Relaxed structures from a DFT study of C on Si's site next to Ti on Si's site in Si3N4 (P63/m)

They can include metastable forms, forms that only their symmetry keeps from distorting, and reference structures, such as a clean host or a free molecule. Many lattices were held, and may come from another functional. Learned potentials proposed many of the starting structures, and made any amorphous part.

A supercell with the defect (1 C, 48 N, 34 Si and 1 Ti atoms, charge -2), relaxed in r2SCAN:
84
Lattice="3.8027 -6.5865 -5.8122 3.8027 6.5865 -5.8122 7.6055 0 5.8122" pbc="T T T"
N 6.28 -1.97 -9.454
N 6.58 2.167 -9.444
N 10.175 -0.092 -9.245
Si 5.418 -1.554 -8.011
Si 10.071 -1.102 -7.985
Si 7.384 2.698 -7.996
N 8.664 -2.161 -7.908
Si 5.175 1.088 -6.552
N 6.513 2.202 -6.554
Si 7.826 -2.694 -6.517
N 6.234 -1.986 -6.536
N 10.018 -0.203 -6.464
Si 9.807 1.507 -6.535
Ti 4.343 3.918 -6.52
C 6.103 4.963 -5.715
N 7.438 4.41 -5.249
Si 3.609 -3.934 -5.077
N 3.795 -2.21 -5.096
N 8.639 -2.177 -5.073
N 11.438 -2.205 -5.058
Si 5.391 -1.54 -5.088
Si 13.049 -1.526 -5.114
Si 10.052 -1.166 -5.062
N 5.256 0.186 -5.078
N 12.819 0.206 -5.086
N 8.949 1.976 -5.079
Si 7.364 2.689 -5.106
N 5.183 -4.635 -5.044
N 4.994 4.673 -4.889
N 2.487 -0.162 -3.669
N 11.385 2.188 -3.667
N 3.859 2.273 -3.65
N 9.932 4.579 -3.699
Si 6.036 -5.103 -3.567
N 7.613 -4.345 -3.634
Si 7.82 -2.662 -3.64
N 6.239 -1.959 -3.64
N 10.01 -0.219 -3.609
Si 5.195 1.172 -3.64
Si 12.78 1.153 -3.641
Si 9.796 1.506 -3.629
N 6.601 2.182 -3.631
Si 4.129 4.021 -3.595
Si 11.227 -3.961 -2.175
N 3.812 -2.189 -2.247
N 8.613 -2.163 -2.191
N 11.426 -2.231 -2.184
Si 5.385 -1.516 -2.2
Si 2.422 -1.167 -2.215
Si 10.038 -1.182 -2.17
N 5.222 0.218 -2.19
N 12.836 0.17 -2.203
N 8.97 1.941 -2.172
Si 7.403 2.691 -2.171
Si 9.217 5.063 -2.173
N 5.156 -4.563 -2.135
N 1.41 1.915 -2.145
N 7.626 4.385 -2.148
Si 7.776 -2.662 -0.764
Si 8.989 -5.436 -0.732
N 7.599 -4.387 -0.74
N 10.402 -4.423 -0.72
N 6.185 -1.963 -0.737
N 2.381 -0.32 -0.703
N 9.98 -0.24 -0.732
Si 5.19 1.156 -0.726
Si 9.819 1.493 -0.723
N 11.41 2.061 -0.735
N 3.796 2.171 -0.716
N 6.597 2.172 -0.718
N 10.072 4.651 -0.74
Si 2.22 1.412 -0.643
N 8.592 -2.16 0.656
Si 5.245 -1.505 0.687
Si 10.016 -1.161 0.727
N 5.212 0.216 0.714
N 8.996 1.966 0.736
Si 7.409 2.666 0.741
Si 7.747 -2.667 2.075
Si 5.139 1.146 2.181
Si 9.876 1.553 2.185
N 6.593 2.152 2.184
N 8.66 -2.115 3.354
N 5.265 0.211 3.634

A supercell with the defect (1 C, 48 N, 34 Si and 1 Ti atoms, charge -2), relaxed in HSE06:
84
Lattice="3.8027 -6.5865 -5.8122 3.8027 6.5865 -5.8122 7.6055 0 5.8122" pbc="T T T"
N 6.282 -1.971 -9.456
N 6.579 2.166 -9.445
N 10.177 -0.086 -9.24
Si 5.419 -1.555 -8.013
Si 10.073 -1.1 -7.983
Si 7.381 2.7 -7.997
N 8.666 -2.162 -7.909
Si 5.174 1.085 -6.551
N 6.512 2.201 -6.555
Si 7.827 -2.696 -6.517
N 6.236 -1.985 -6.538
N 10.016 -0.202 -6.462
Si 9.807 1.51 -6.533
Ti 4.349 3.916 -6.522
C 6.102 4.967 -5.716
N 7.431 4.412 -5.261
Si 3.608 -3.934 -5.077
N 3.795 -2.211 -5.098
N 8.641 -2.178 -5.073
N 11.439 -2.206 -5.057
Si 5.391 -1.542 -5.089
Si 13.05 -1.528 -5.115
Si 10.054 -1.166 -5.062
N 5.254 0.185 -5.077
N 12.818 0.205 -5.086
N 8.948 1.98 -5.078
Si 7.361 2.692 -5.107
N 5.183 -4.634 -5.042
N 4.995 4.666 -4.897
N 2.486 -0.161 -3.67
N 11.384 2.188 -3.669
N 9.93 4.579 -3.7
Si 6.036 -5.098 -3.564
N 7.614 -4.342 -3.632
Si 7.822 -2.66 -3.639
N 6.239 -1.959 -3.641
N 10.009 -0.218 -3.609
Si 5.194 1.172 -3.639
Si 12.778 1.152 -3.64
Si 9.796 1.508 -3.629
N 6.602 2.182 -3.632
N 3.86 2.273 -3.648
Si 4.132 4.021 -3.596
N 3.811 -2.188 -2.252
Si 11.227 -3.962 -2.175
N 8.614 -2.161 -2.19
N 11.427 -2.232 -2.185
Si 5.384 -1.517 -2.201
Si 2.421 -1.167 -2.217
Si 10.04 -1.181 -2.17
N 5.222 0.217 -2.189
N 12.834 0.168 -2.202
N 8.971 1.943 -2.17
Si 7.403 2.692 -2.171
Si 9.218 5.062 -2.172
N 5.155 -4.56 -2.133
N 1.411 1.913 -2.144
N 7.627 4.385 -2.146
Si 7.775 -2.661 -0.764
Si 8.988 -5.436 -0.731
N 7.599 -4.386 -0.74
N 10.402 -4.424 -0.72
N 6.184 -1.963 -0.737
N 2.375 -0.327 -0.701
N 9.984 -0.238 -0.732
Si 5.19 1.155 -0.725
Si 9.821 1.495 -0.722
N 11.412 2.064 -0.733
N 3.796 2.169 -0.714
N 6.598 2.172 -0.718
N 10.075 4.648 -0.74
Si 2.22 1.409 -0.641
N 8.591 -2.157 0.656
Si 5.241 -1.507 0.686
Si 10.017 -1.161 0.727
N 5.211 0.215 0.716
N 8.997 1.966 0.737
Si 7.409 2.666 0.742
Si 7.746 -2.666 2.073
Si 5.136 1.145 2.182
Si 9.878 1.554 2.187
N 6.592 2.152 2.184
N 8.659 -2.115 3.355
N 5.264 0.21 3.636

A supercell with the defect (1 C, 48 N, 34 Si and 1 Ti atoms, charge -2), relaxed in PBEsol:
84
Lattice="3.8027 -6.5865 -5.8122 3.8027 6.5865 -5.8122 7.6055 0 5.8122" pbc="T T T"
N 6.291 -1.983 -9.455
N 6.562 2.167 -9.444
N 10.215 -0.087 -9.27
Si 5.425 -1.569 -8.012
Si 10.088 -1.09 -7.991
Si 7.363 2.704 -7.996
N 8.681 -2.155 -7.912
Si 5.158 1.081 -6.552
N 6.48 2.223 -6.554
Si 7.843 -2.695 -6.519
N 6.245 -1.994 -6.537
N 10.028 -0.191 -6.469
Si 9.801 1.52 -6.536
Ti 4.367 3.908 -6.522
C 6.118 4.987 -5.713
N 7.429 4.422 -5.257
Si 3.592 -3.93 -5.076
N 3.795 -2.208 -5.096
N 8.656 -2.174 -5.076
N 11.442 -2.207 -5.057
Si 5.397 -1.553 -5.089
Si 13.061 -1.547 -5.116
Si 10.067 -1.155 -5.064
N 5.255 0.177 -5.08
N 12.818 0.188 -5.087
N 8.934 1.985 -5.082
Si 7.345 2.7 -5.106
N 5.172 -4.626 -5.04
N 5.007 4.687 -4.898
N 2.499 -0.147 -3.663
N 11.382 2.185 -3.671
N 3.859 2.278 -3.652
N 9.935 4.561 -3.7
Si 6.03 -5.094 -3.569
N 10.373 -4.438 -3.625
N 7.608 -4.341 -3.634
Si 7.837 -2.66 -3.641
N 6.249 -1.965 -3.641
N 10.017 -0.206 -3.609
Si 12.769 1.139 -3.642
Si 5.182 1.162 -3.641
Si 9.786 1.519 -3.63
N 6.585 2.187 -3.631
Si 4.148 4.021 -3.602
N 3.812 -2.187 -2.251
Si 11.21 -3.963 -2.175
N 8.627 -2.157 -2.191
N 11.427 -2.234 -2.185
Si 5.392 -1.528 -2.2
Si 2.428 -1.154 -2.206
Si 10.051 -1.17 -2.169
N 5.221 0.207 -2.19
N 12.833 0.157 -2.202
N 8.955 1.946 -2.172
Si 7.385 2.695 -2.17
Si 9.231 5.044 -2.169
N 5.139 -4.566 -2.138
N 1.401 1.918 -2.139
N 7.631 4.386 -2.143
Si 7.79 -2.663 -0.765
Si 8.98 -5.449 -0.73
N 7.599 -4.387 -0.742
N 10.387 -4.423 -0.717
N 6.19 -1.977 -0.734
N 2.392 -0.314 -0.686
N 9.985 -0.227 -0.729
Si 5.181 1.145 -0.726
Si 9.806 1.508 -0.721
N 11.401 2.07 -0.737
N 3.795 2.171 -0.718
N 6.582 2.173 -0.717
N 10.098 4.627 -0.739
Si 2.216 1.421 -0.639
N 8.604 -2.155 0.658
Si 5.246 -1.52 0.687
Si 10.025 -1.148 0.733
N 5.217 0.203 0.713
N 8.982 1.972 0.741
Si 7.388 2.667 0.746
Si 7.756 -2.672 2.074
Si 5.117 1.127 2.183
Si 9.871 1.57 2.189
N 8.665 -2.11 3.36
N 5.273 0.193 3.639

A supercell with the defect (1 C, 48 N, 34 Si and 1 Ti atoms, charge -2), relaxed in RPBE:
84
Lattice="3.8027 -6.5865 -5.8122 3.8027 6.5865 -5.8122 7.6055 0 5.8122" pbc="T T T"
N 6.287 -1.982 -9.455
N 6.566 2.164 -9.444
N 10.222 -0.091 -9.271
Si 5.424 -1.569 -8.012
Si 10.086 -1.089 -7.991
Si 7.368 2.699 -7.996
N 8.676 -2.147 -7.912
Si 5.163 1.078 -6.552
N 6.49 2.213 -6.554
Si 7.84 -2.693 -6.52
N 6.244 -1.993 -6.537
N 10.024 -0.193 -6.469
Si 9.802 1.517 -6.536
Ti 4.363 3.912 -6.517
C 6.111 4.986 -5.714
N 7.43 4.42 -5.245
Si 3.595 -3.933 -5.076
N 3.795 -2.21 -5.097
N 8.65 -2.169 -5.075
N 11.439 -2.208 -5.056
Si 5.397 -1.552 -5.088
Si 13.057 -1.544 -5.115
Si 10.063 -1.156 -5.063
N 5.263 0.177 -5.079
N 12.82 0.191 -5.086
N 8.936 1.98 -5.082
Si 7.35 2.696 -5.105
N 5.171 -4.636 -5.04
N 4.99 4.719 -4.89
N 2.502 -0.147 -3.665
N 11.384 2.188 -3.667
N 3.86 2.28 -3.655
N 9.933 4.563 -3.699
Si 6.032 -5.1 -3.569
N 7.61 -4.341 -3.636
Si 7.834 -2.658 -3.641
N 6.248 -1.963 -3.64
N 10.014 -0.207 -3.609
Si 12.771 1.14 -3.641
Si 5.185 1.162 -3.641
Si 9.788 1.517 -3.63
N 6.589 2.183 -3.631
Si 4.144 4.027 -3.601
N 3.812 -2.189 -2.251
Si 11.212 -3.965 -2.176
N 8.622 -2.154 -2.191
N 11.426 -2.234 -2.185
Si 5.391 -1.526 -2.2
Si 2.428 -1.153 -2.209
Si 10.048 -1.172 -2.169
N 5.225 0.208 -2.19
N 12.84 0.157 -2.203
N 8.955 1.941 -2.172
Si 7.388 2.692 -2.17
Si 9.228 5.046 -2.168
N 5.14 -4.573 -2.139
N 1.401 1.915 -2.142
N 7.629 4.384 -2.143
Si 7.787 -2.661 -0.764
Si 8.983 -5.449 -0.73
N 7.6 -4.387 -0.741
N 10.391 -4.426 -0.718
N 6.189 -1.974 -0.734
N 2.396 -0.308 -0.692
N 9.98 -0.23 -0.729
Si 5.183 1.145 -0.726
Si 9.807 1.504 -0.721
N 11.403 2.063 -0.736
N 3.796 2.173 -0.719
N 6.585 2.169 -0.717
N 10.09 4.631 -0.738
Si 2.216 1.422 -0.641
N 8.599 -2.15 0.658
Si 5.246 -1.518 0.688
Si 10.023 -1.15 0.732
N 5.222 0.204 0.713
N 8.982 1.967 0.739
Si 7.39 2.664 0.745
Si 7.753 -2.667 2.075
Si 5.12 1.127 2.183
Si 9.872 1.568 2.187
N 6.575 2.144 2.187
N 8.654 -2.092 3.36
N 5.28 0.195 3.639
